Relaxed point defects in Cu3Rb3S7W2 (P21)

Each is one defect in a periodic cell, named by the atoms that it adds and removes. Nearby atoms may have rearranged, and its site needn't be the most stable one. Unless it was free, the lattice is the bulk crystal's, which may come from another functional.

One Cu vacancy (Cu11Rb12S28W8, net moment 0.9 μB), relaxed in r2SCAN:
59
Lattice="24.0278 0 -0.0972 24.3309 5.4793 -6.4474 -48.6617 0 12.8947" pbc="T T T"
Cu 18.514 5.458 -3.558
Rb 25.888 3.979 -3.348
Cu 29.637 2.476 -2.962
W 12.107 4.146 -2.437
S 17.459 4.093 -2.303
S 28.673 3.877 -1.751
S 23.097 4.018 -1.483
S 10.472 3.228 -0.923
W 12.021 1.394 -0.848
S 13.582 3.228 -0.769
Rb 16.696 1.356 -0.612
Rb 20.069 4.085 -0.173
Cu 24.027 5.395 -0.139
Cu -0.006 2.684 0.013
Rb 7.295 4.213 0.208
Rb 4.084 1.353 0.358
S 10.386 0.491 0.672
S 13.501 0.489 0.825
W 11.949 4.133 0.754
S 0.907 1.342 1.411
S -4.775 1.351 1.619
W 11.864 1.409 2.337
S 6.881 1.693 2.259
S 10.297 3.226 2.259
S 13.439 3.226 2.409
Cu -5.791 2.732 2.901
Cu -5.792 5.47 2.893
Rb 1.691 4.132 3.13
Rb -1.878 1.335 3.246
Cu 5.808 2.991 3.479
Cu 5.522 5.464 3.476
S -13.803 0.488 3.938
W -12.233 4.139 4.008
S -10.669 0.492 4.086
S -6.82 4.105 4.168
S 4.579 4.115 4.849
S -1.141 4.096 4.958
S -13.871 3.229 5.528
W -12.313 1.397 5.597
S -10.752 3.229 5.675
Rb -7.634 1.368 5.825
Rb -20.364 1.214 6.265
Cu -0.26 2.69 6.303
Rb -4.199 4.105 6.286
Cu -24.294 5.457 6.456
S -13.941 0.488 7.12
W -12.382 4.136 7.197
S -10.83 0.488 7.268
Rb -17.111 4.27 7.348
S -23.39 1.29 7.739
S -29.106 1.365 8.05
S -17.871 1.317 8.55
S -14.019 3.227 8.711
W -12.462 1.402 8.785
S -10.893 3.226 8.855
Cu -30.145 2.733 9.331
Rb -26.191 1.306 9.625
S -38.13 0.486 10.387
S -35.002 0.484 10.535
